Relaxed surfaces of Rb4FeCrO8 (P21/m)

Miller indices refer to the conventional cell with roughly a = 8.0 Å, b = 6.0 Å, c = 10.7 Å, beta = 90.1°. A slab's termination, or an adsorbate's site, needn't be the most stable one. Unless it was free, the lattice is the bulk crystal's, which may come from another functional.

A (001) slab (2 Cr, 2 Fe, 16 O and 8 Rb atoms, net moment 4 μB), relaxed in r2SCAN with the first 14 atoms held:
28
Lattice="6.0226 0 0 0 8.0044 0 0 0 25.4057" pbc="T T F"
O 1.506 2.384 10.747
Fe 4.517 6.129 10.878
Rb 4.517 2.686 10.972
O 4.517 7.76 10.973
O 3.18 5.527 11.611
O 5.854 5.527 11.611
Rb 1.506 7.883 12.11
Rb 1.506 3.866 13.273
O 3.175 1.542 13.791
O 5.859 1.542 13.791
O 4.517 3.77 14.446
Rb 4.517 6.668 14.374
Cr 4.517 2.134 14.53
O 1.506 6.358 14.626
Rb 4.517 0.241 8.109
O 0.164 2.442 8.48
O 2.847 2.442 8.48
O 1.506 0.192 9.119
Fe 1.506 1.837 9.185
Rb 1.506 5.149 9.218
O 4.517 5.676 9.302
O 4.517 1.687 16.109
Rb 1.506 1.158 16.195
Cr 1.506 5.823 16.195
O 1.506 4.172 16.265
O 0.165 6.417 16.913
O 2.846 6.417 16.913
Rb 4.517 4.245 17.315

A (10-2) slab (6 Cr, 6 Fe, 48 O and 24 Rb atoms, net moment 12 μB), relaxed in r2SCAN:
84
Lattice="6.0226 0 0 0 19.2304 0 0 0 29.3873" pbc="T T F"
Rb 1.506 11.021 8.115
O 4.517 10.688 8.275
O 1.506 0.886 8.422
Rb 4.517 7.948 8.776
Rb 4.517 19.198 8.897
O 1.506 3.457 9.291
O 1.506 8.489 9.445
Fe 1.506 1.879 9.707
Cr 4.517 11.243 9.834
Rb 4.517 3.929 9.906
O 3.178 16.723 9.925
O 5.856 16.723 9.925
O 3.161 12.124 10.104
O 5.873 12.124 10.104
O 0.151 6.337 10.342
O 2.861 6.337 10.342
Cr 1.506 7.241 10.533
O 0.161 1.589 10.628
O 2.85 1.589 10.628
Rb 1.506 14.551 10.653
O 4.517 9.947 10.841
Fe 4.517 16.581 10.85
O 4.517 15.186 11.705
Rb 1.506 18.303 11.781
Rb 1.506 10.586 11.942
O 4.517 17.874 11.882
O 1.506 7.826 12.066
Rb 1.506 4.161 12.318
Rb 4.517 7.606 12.615
O 4.517 4.025 12.72
Rb 4.517 1.229 13.037
Rb 4.517 12.787 13.166
O 1.506 13.185 13.151
O 1.506 15.869 13.492
O 1.506 1.829 14.06
O 3.182 10.113 14.205
O 5.851 10.113 14.205
Fe 1.506 14.419 14.237
Cr 4.517 4.586 14.271
Rb 4.517 16.565 14.342
O 3.176 5.505 14.496
O 5.858 5.505 14.496
O 0.164 18.889 14.891
O 2.847 18.889 14.891
Rb 1.506 7.829 15.045
Cr 1.506 0.578 15.116
Fe 4.517 9.975 15.151
O 0.171 14.282 15.183
O 2.84 14.282 15.183
O 4.517 3.335 15.327
O 4.517 8.526 15.895
O 4.517 11.209 16.236
Rb 1.506 11.607 16.221
Rb 1.506 3.935 16.35
O 1.506 1.138 16.667
Rb 1.506 16.788 16.773
Rb 4.517 1.003 17.069
O 4.517 16.569 17.321
Rb 4.517 13.808 17.446
O 1.506 6.521 17.505
Rb 4.517 6.091 17.606
O 1.506 9.209 17.683
Fe 1.506 7.813 18.537
O 1.506 14.448 18.546
Rb 4.517 9.843 18.734
O 3.172 3.575 18.759
O 5.862 3.575 18.759
Cr 4.517 17.154 18.854
O 3.162 18.057 19.046
O 5.872 18.057 19.046
O 0.15 12.271 19.283
O 2.861 12.271 19.283
Rb 1.506 1.235 19.481
O 0.167 7.671 19.462
O 2.844 7.671 19.462
Cr 1.506 13.151 19.554
Fe 4.517 3.285 19.68
O 4.517 15.905 19.942
O 4.517 1.707 20.096
Rb 1.506 5.197 20.491
Rb 1.506 16.446 20.611
O 4.517 4.278 20.966
O 1.506 13.706 21.113
Rb 4.517 13.373 21.273

A (010) slab (4 Cr, 4 Fe, 32 O and 16 Rb atoms, net moment 8 μB), relaxed in r2SCAN:
56
Lattice="8.0044 0 0 -0.0095 10.6694 0 0 0 27.6175" pbc="T T F"
O 5.353 6.78 8.117
O 1.352 9.194 8.141
Rb 6.56 9.299 9.24
Rb 2.584 6.656 9.256
O 1.587 0.888 9.422
Rb 4.079 2.079 9.435
Rb 0.07 3.259 9.45
Fe 6.007 6.034 9.394
O 7.644 6.169 9.416
O 3.654 9.841 9.384
Cr 2.012 9.964 9.405
O 5.567 4.447 9.455
O 6.444 1.386 10.776
O 2.459 3.916 10.81
O 5.42 6.777 10.752
O 1.447 9.242 10.785
Cr 5.875 0.783 12.198
Fe 1.877 4.535 12.215
O 4.247 0.968 12.255
O 0.255 4.338 12.271
O 2.284 6.122 12.289
Rb 7.785 7.402 12.334
Rb 3.771 8.588 12.348
O 6.259 9.861 12.296
Rb 1.329 1.009 12.378
Rb 5.307 4.38 12.376
O 6.552 1.577 13.465
O 2.559 3.763 13.491
O 5.436 6.906 14.126
O 1.443 9.092 14.153
Rb 2.688 6.289 15.241
Rb 6.666 9.661 15.24
O 1.735 0.808 15.322
Rb 4.224 2.081 15.269
Rb 0.21 3.267 15.283
O 5.711 4.547 15.329
O 7.74 6.331 15.346
Fe 6.118 6.134 15.402
O 3.748 9.701 15.363
Cr 2.12 9.887 15.42
O 6.547 1.427 16.833
O 5.535 6.753 16.807
O 1.55 9.283 16.841
O 2.574 3.892 16.865
Cr 5.983 0.705 18.213
O 4.341 0.829 18.234
O 0.351 4.5 18.201
Fe 1.987 4.636 18.224
O 2.427 6.222 18.162
Rb 7.925 7.41 18.168
Rb 3.916 8.591 18.182
O 6.408 9.781 18.195
Rb 1.435 1.37 18.378
Rb 5.41 4.013 18.361
O 6.643 1.475 19.477
O 2.641 3.89 19.501

A (102) slab (6 Cr, 6 Fe, 48 O and 24 Rb atoms, net moment 12 μB), relaxed in r2SCAN:
84
Lattice="6.0226 0 0 0 19.2463 0 0 0 29.3168" pbc="T T F"
Rb 1.506 1.233 8.111
O 4.517 1.519 8.257
O 1.506 11.246 8.316
Rb 4.517 4.246 8.794
Rb 4.517 12.226 8.789
O 1.506 8.725 9.262
O 1.506 3.74 9.444
Cr 1.506 10.312 9.649
Fe 4.517 0.94 9.805
Rb 4.517 8.277 9.899
O 3.178 14.679 9.901
O 5.856 14.679 9.901
O 3.16 0.063 10.058
O 5.874 0.063 10.058
O 0.148 5.881 10.352
O 2.863 5.881 10.352
Fe 1.506 4.984 10.529
O 0.148 10.635 10.546
O 2.863 10.635 10.546
Rb 1.506 16.86 10.561
O 4.517 2.222 10.831
Cr 4.517 14.823 10.829
O 4.517 16.247 11.646
Rb 1.506 13.116 11.793
Rb 1.506 1.627 11.915
O 4.517 13.567 11.905
O 1.506 4.402 12.062
Rb 1.506 7.983 12.323
Rb 4.517 4.627 12.589
O 4.517 8.144 12.697
Rb 4.517 10.955 12.993
O 1.506 18.229 13.034
Rb 4.517 18.676 13.05
O 1.506 15.565 13.442
O 1.506 10.392 14.01
O 3.176 2.066 14.214
O 5.858 2.066 14.214
Cr 1.506 17.032 14.163
Fe 4.517 7.607 14.254
Rb 4.517 14.901 14.316
O 3.18 6.684 14.471
O 5.854 6.684 14.471
O 0.168 12.562 14.845
O 2.843 12.562 14.845
Rb 1.506 4.346 15
Fe 1.506 11.64 15.063
O 0.165 17.18 15.103
O 2.847 17.18 15.103
Cr 4.517 2.214 15.154
O 4.517 8.855 15.306
O 4.517 3.681 15.875
Rb 1.506 0.57 16.267
O 4.517 1.017 16.283
Rb 1.506 8.291 16.324
O 1.506 11.102 16.619
Rb 1.506 14.62 16.727
Rb 4.517 11.263 16.994
O 4.517 14.844 17.255
O 1.506 5.679 17.412
Rb 4.517 17.62 17.402
Rb 4.517 6.13 17.523
O 1.506 2.999 17.671
Cr 1.506 4.424 18.488
O 1.506 17.025 18.486
Rb 4.517 2.387 18.756
O 3.16 8.611 18.771
O 5.874 8.611 18.771
Fe 4.517 14.262 18.788
O 3.159 13.365 18.964
O 5.875 13.365 18.964
O 0.149 19.183 19.259
O 2.863 19.183 19.259
O 0.166 4.568 19.416
O 2.845 4.568 19.416
Rb 1.506 10.97 19.418
Fe 1.506 18.306 19.511
Cr 4.517 8.934 19.668
O 4.517 15.506 19.872
O 4.517 10.522 20.054
Rb 1.506 7.02 20.528
Rb 1.506 15.001 20.523
O 4.517 8 21.001
O 1.506 17.727 21.06
Rb 4.517 18.013 21.206
